Relaxed structures: bilayer Ti2PS2

The layers stand free in vacuum.

One layer alone (1 P, 2 S and 2 Ti atoms), relaxed in r2SCAN+rVV10:
5
Lattice="3.445 0 0 -1.7225 2.9835 0 0 0 29.16" pbc="T T F"
S 1.723 0.994 16.039
Ti 0 0 17.422
P 0 1.989 18.904
Ti 1.723 0.994 20.386
S 0 0 21.769
